Relaxed crystal structures

Nb10Ge6S (P-31m), relaxed in r2SCAN:
{"group": "P-31m", "cell": {"a": 7.773, "c": 5.344}, "sites": [["Nb", "2c", "1/3", "2/3", 0], ["Nb", "2d", "1/3", "2/3", 0.5], ["Nb", "6k", 0.2553, 0, 0.261], ["S", "1a", 0, 0, 0], ["Ge", "6k", 0.3956, 0, 0.7483]]}

Nb10Ge6B (P-31m), relaxed in r2SCAN:
{"group": "P-31m", "cell": {"a": 7.696, "c": 5.324}, "sites": [["Nb", "2c", "1/3", "2/3", 0], ["Nb", "2d", "1/3", "2/3", 0.5], ["Nb", "6k", 0.2429, 0, 0.2488], ["B", "1a", 0, 0, 0], ["Ge", "6k", 0.3959, 0, 0.7461]]}

Nb10Ge6C (P-31m), relaxed in r2SCAN:
{"group": "P-31m", "cell": {"a": 7.679, "c": 5.307}, "sites": [["Nb", "2c", "1/3", "2/3", 0], ["Nb", "2d", "1/3", "2/3", 0.5], ["Nb", "6k", 0.2385, 0, 0.2422], ["C", "1a", 0, 0, 0], ["Ge", "6k", 0.3982, 0, 0.7438]]}

Nb20Ge14C (P31m), relaxed in r2SCAN:
{"group": "P31m", "cell": {"a": 7.8, "c": 10.83}, "sites": [["Nb", "2b", "1/3", "2/3", 0], ["Nb", "2b", "1/3", "2/3", 0.251], ["Nb", "2b", "1/3", "2/3", 0.5016], ["Nb", "2b", "1/3", "2/3", 0.7501], ["Nb", "3c", 0.2489, 0, 0.104], ["Nb", "3c", 0.7254, 0, 0.3774], ["Nb", "3c", 0.2642, 0, 0.6415], ["Nb", "3c", 0.762, 0, 0.8744], ["Ge", "3c", 0.3894, 0, 0.3759], ["Ge", "3c", 0.4036, 0, 0.8739], ["Ge", "3c", 0.5984, 0, 0.1256], ["Ge", "3c", 0.6093, 0, 0.6281], ["Ge", "1a", 0, 0, 0.2534], ["Ge", "1a", 0, 0, 0.5098], ["C", "1a", 0, 0, 0.9815]]}

Nb20Ge14C (P-31m), relaxed in r2SCAN:
{"group": "P-31m", "cell": {"a": 7.788, "c": 10.881}, "sites": [["Nb", "2c", "1/3", "2/3", 0], ["Nb", "2d", "1/3", "2/3", 0.5], ["Nb", "4h", "1/3", "2/3", 0.2509], ["Nb", "6k", 0.7528, 0, 0.1126], ["Nb", "6k", 0.2681, 0, 0.3889], ["Ge", "6k", 0.4021, 0, 0.1272], ["Ge", "6k", 0.6107, 0, 0.3716], ["Ge", "2e", 0, 0, 0.2661], ["C", "1a", 0, 0, 0]]}
